Relaxed structures: Pm-3m HfIr3(100) on P63/mmc Co(10-10)

3 cells of HfIr3(100) on 5 of Co(10-10), with [010] along [0001]; the film is strained by +4.7% and +1.9% in the plane and −2.5% along its normal. The learned potential PET-MAD placed the film on the substrate, for up to three pairs of terminations. DFT then relaxed up to 6 Å on each side of the interface, with the rest of the substrate held and the rest of the film rigid, and the same atoms of each slab alone.

The interface (60 Co, 9 Hf and 27 Ir atoms), relaxed in r2SCAN+rVV10:
96
Lattice="0 4.0027 0 -12.3313 0 0 0 0 35.84" pbc="T T F"
Co -11.098 3.002 6.505
Co -8.632 3.002 6.505
Co -6.166 3.002 6.505
Co -3.699 3.002 6.505
Co -1.233 3.002 6.505
Co -9.865 1.001 7.217
Co -7.399 1.001 7.217
Co -4.933 1.001 7.217
Co -2.466 1.001 7.217
Co 0 1.001 7.217
Co -9.865 3.002 8.641
Co -7.399 3.002 8.641
Co -4.933 3.002 8.641
Co -2.466 3.002 8.641
Co 0 3.002 8.641
Co -11.098 1.001 9.353
Co -8.632 1.001 9.353
Co -6.166 1.001 9.353
Co -3.699 1.001 9.353
Co -1.233 1.001 9.353
Co -11.098 3.002 10.777
Co -8.632 3.002 10.777
Co -6.166 3.002 10.777
Co -3.699 3.002 10.777
Co -1.233 3.002 10.777
Co -9.865 1.001 11.489
Co -7.399 1.001 11.489
Co -4.933 1.001 11.489
Co -2.466 1.001 11.489
Co 0 1.001 11.489
Co -9.858 3.003 12.907
Co -7.411 3.003 12.906
Co -4.936 3.003 12.922
Co -2.469 3.003 12.898
Co -0.001 3.003 12.92
Co -11.078 1.002 13.61
Co -8.633 1.002 13.641
Co -6.189 1.002 13.61
Co -3.699 1.002 13.61
Co -1.236 1.002 13.61
Co -11.077 3.005 15.038
Co -6.197 3.005 15.04
Co -8.636 3.005 15.086
Co -3.666 3.005 15.074
Co -1.273 3.005 15.072
Co -12.319 1.004 15.642
Co -4.951 1.004 15.639
Co -9.851 1.003 15.775
Co -7.42 1.004 15.779
Co -2.468 1.004 15.751
Co -4.92 3.008 17.087
Co -0.025 3.008 17.09
Co -9.907 3.007 17.251
Co -7.369 3.008 17.261
Co -3.765 1.009 17.743
Co -1.181 1.009 17.748
Co -2.473 3.01 17.663
Co -11.166 1.005 17.788
Co -6.108 1.006 17.789
Co -8.641 1.011 17.976
Hf -4.592 3.022 19.823
Hf -0.389 3.022 19.828
Ir -2.488 1.021 19.855
Hf -8.659 3.023 19.898
Ir -10.641 1.023 20.016
Ir -6.676 1.023 20.01
Ir -4.547 1.022 21.714
Ir -0.436 1.022 21.717
Ir -2.492 3.023 21.667
Ir -8.658 1.023 21.812
Ir -10.717 3.025 21.766
Ir -6.598 3.025 21.761
Ir -10.726 1.023 23.72
Ir -6.59 1.023 23.718
Ir -2.493 1.023 23.677
Hf -8.657 3.025 23.715
Hf -4.527 3.025 23.678
Hf -0.459 3.025 23.68
Ir -8.658 1.024 25.575
Ir -4.547 1.024 25.575
Ir -0.437 1.024 25.575
Ir -10.714 3.024 25.578
Ir -6.604 3.024 25.578
Ir -2.493 3.024 25.578
Ir -10.715 1.023 27.54
Ir -6.604 1.023 27.54
Ir -2.494 1.023 27.54
Hf -8.656 3.029 27.483
Hf -4.545 3.029 27.483
Hf -0.435 3.029 27.483
Ir -8.66 1.027 29.284
Ir -4.549 1.027 29.284
Ir -0.439 1.027 29.284
Ir -10.709 3.02 29.288
Ir -6.598 3.02 29.288
Ir -2.488 3.02 29.288

The strained slab of Pm-3m HfIr3(100) alone (9 Hf and 27 Ir atoms), relaxed in r2SCAN+rVV10:
36
Lattice="0 4.0027 0 -12.3313 0 0 0 0 23.04" pbc="T T F"
Ir -10.72 1.028 6.891
Ir -6.609 1.028 6.891
Ir -2.499 1.028 6.891
Hf -8.666 3.03 6.877
Hf -4.556 3.03 6.877
Hf -0.445 3.03 6.877
Ir -8.665 1.028 8.682
Ir -4.554 1.028 8.682
Ir -0.444 1.028 8.682
Ir -10.72 3.029 8.676
Ir -6.61 3.029 8.676
Ir -2.5 3.029 8.676
Ir -10.72 1.028 10.641
Ir -6.61 1.028 10.641
Ir -2.499 1.028 10.641
Hf -8.665 3.03 10.633
Hf -4.555 3.03 10.633
Hf -0.444 3.03 10.633
Ir -8.665 1.029 12.512
Ir -4.554 1.029 12.512
Ir -0.444 1.029 12.512
Ir -10.721 3.029 12.516
Ir -6.61 3.029 12.516
Ir -2.5 3.029 12.516
Hf -8.662 3.034 14.421
Hf -4.552 3.034 14.421
Hf -0.441 3.034 14.421
Ir -10.721 1.028 14.477
Ir -6.611 1.028 14.477
Ir -2.501 1.028 14.477
Ir -8.666 1.032 16.221
Ir -4.556 1.032 16.221
Ir -0.446 1.032 16.221
Ir -10.715 3.025 16.225
Ir -6.605 3.025 16.225
Ir -2.494 3.025 16.225

The interface (60 Co, 9 Hf and 27 Ir atoms), relaxed in r2SCAN+rVV10:
96
Lattice="0 4.0027 0 -12.3313 0 0 0 0 35.84" pbc="T T F"
Co -11.098 3.002 6.53
Co -8.632 3.002 6.53
Co -6.166 3.002 6.53
Co -3.699 3.002 6.53
Co -1.233 3.002 6.53
Co -9.865 1.001 7.242
Co -7.399 1.001 7.242
Co -4.933 1.001 7.242
Co -2.466 1.001 7.242
Co 0 1.001 7.242
Co -9.865 3.002 8.666
Co -7.399 3.002 8.666
Co -4.933 3.002 8.666
Co -2.466 3.002 8.666
Co 0 3.002 8.666
Co -11.098 1.001 9.378
Co -8.632 1.001 9.378
Co -6.166 1.001 9.378
Co -3.699 1.001 9.378
Co -1.233 1.001 9.378
Co -11.098 3.002 10.802
Co -8.632 3.002 10.802
Co -6.166 3.002 10.802
Co -3.699 3.002 10.802
Co -1.233 3.002 10.802
Co -9.865 1.001 11.514
Co -7.399 1.001 11.514
Co -4.933 1.001 11.514
Co -2.466 1.001 11.514
Co 0 1.001 11.514
Co -9.864 3.002 12.941
Co -7.392 3.003 12.945
Co -4.928 3 12.938
Co -2.468 3.001 12.937
Co -0.005 3.003 12.943
Co -11.101 1.004 13.623
Co -8.628 1.003 13.622
Co -6.149 0.996 13.648
Co -1.248 0.997 13.649
Co -3.699 0.99 13.656
Co -11.1 3.012 15.089
Co -8.627 3.012 15.09
Co -6.151 3.004 15.098
Co -3.698 2.987 15.088
Co -1.242 3.005 15.095
Co -9.865 1.002 15.706
Co -7.393 1.021 15.713
Co -0.004 1.021 15.718
Co -4.904 0.974 15.796
Co -2.491 0.977 15.798
Co -9.862 3.004 17.227
Co -7.407 3.063 17.25
Co -4.945 2.969 17.263
Co -2.443 2.976 17.255
Co -12.316 3.063 17.25
Co -11.073 0.985 17.803
Co -8.648 0.995 17.798
Co -6.205 1.12 17.768
Co -1.188 1.13 17.77
Co -3.696 0.735 17.984
Ir -3.671 2.407 19.585
Ir -11.94 2.112 19.746
Ir -7.733 2.103 19.746
Ir -5.761 3.965 19.746
Ir -1.582 3.959 19.744
Ir -9.835 0.053 19.752
Ir -11.9 0.077 21.574
Ir -7.773 0.072 21.574
Ir -3.67 0.142 21.583
Hf -9.836 2.063 21.62
Hf -5.715 2.035 21.656
Hf -1.626 2.033 21.657
Ir -9.835 0.077 23.532
Ir -5.719 0.079 23.534
Ir -1.619 0.079 23.534
Ir -11.893 2.08 23.53
Ir -7.78 2.08 23.53
Ir -3.67 2.102 23.529
Ir -11.889 0.083 25.445
Ir -7.779 0.083 25.445
Ir -3.668 0.083 25.445
Hf -9.839 2.086 25.397
Hf -5.729 2.086 25.397
Hf -1.619 2.086 25.397
Ir -9.829 0.081 27.375
Ir -5.718 0.081 27.375
Ir -1.608 0.081 27.375
Ir -11.886 2.083 27.383
Ir -7.776 2.083 27.383
Ir -3.666 2.083 27.383
Ir -11.883 0.078 29.216
Ir -7.773 0.078 29.216
Ir -3.663 0.078 29.216
Hf -9.835 2.085 29.219
Hf -5.724 2.085 29.219
Hf -1.614 2.085 29.219

The strained slab of Pm-3m HfIr3(100) alone (9 Hf and 27 Ir atoms), relaxed in r2SCAN+rVV10:
36
Lattice="0 4.0027 0 -12.3313 0 0 0 0 23.04" pbc="T T F"
Ir -9.831 0.082 6.812
Ir -5.72 0.082 6.812
Ir -1.609 0.082 6.812
Ir -11.883 2.083 6.826
Ir -7.773 2.083 6.825
Ir -3.664 2.083 6.825
Ir -11.884 0.082 8.584
Ir -7.774 0.082 8.583
Ir -3.663 0.082 8.583
Hf -9.829 2.084 8.623
Hf -5.719 2.084 8.623
Hf -1.609 2.084 8.623
Ir -9.829 0.082 10.546
Ir -5.718 0.082 10.546
Ir -1.608 0.082 10.545
Ir -11.885 2.084 10.551
Ir -7.775 2.084 10.551
Ir -3.664 2.084 10.551
Hf -9.834 2.085 12.404
Hf -5.723 2.085 12.404
Hf -1.613 2.085 12.404
Ir -11.883 0.082 12.452
Ir -7.773 0.082 12.452
Ir -3.663 0.082 12.452
Ir -9.823 0.079 14.382
Ir -5.712 0.079 14.382
Ir -1.602 0.079 14.382
Ir -11.881 2.082 14.39
Ir -7.77 2.082 14.39
Ir -3.66 2.082 14.39
Ir -11.878 0.077 16.223
Ir -7.767 0.077 16.223
Ir -3.657 0.077 16.223
Hf -9.829 2.084 16.226
Hf -5.719 2.084 16.226
Hf -1.608 2.084 16.226
